Relaxed crystal structures

MnFeGa (P3m1), relaxed in r2SCAN:
{"group": "P3m1", "cell": {"a": 4.18, "c": 5.25}, "sites": [["Mn", "1a", 0, 0, 0], ["Mn", "1b", "1/3", "2/3", 0.3207], ["Ga", "1c", "2/3", "1/3", 0.1974], ["Fe", "1a", 0, 0, 0.5096], ["Ga", "1b", "1/3", "2/3", 0.7994], ["Fe", "1c", "2/3", "1/3", 0.6781]]}
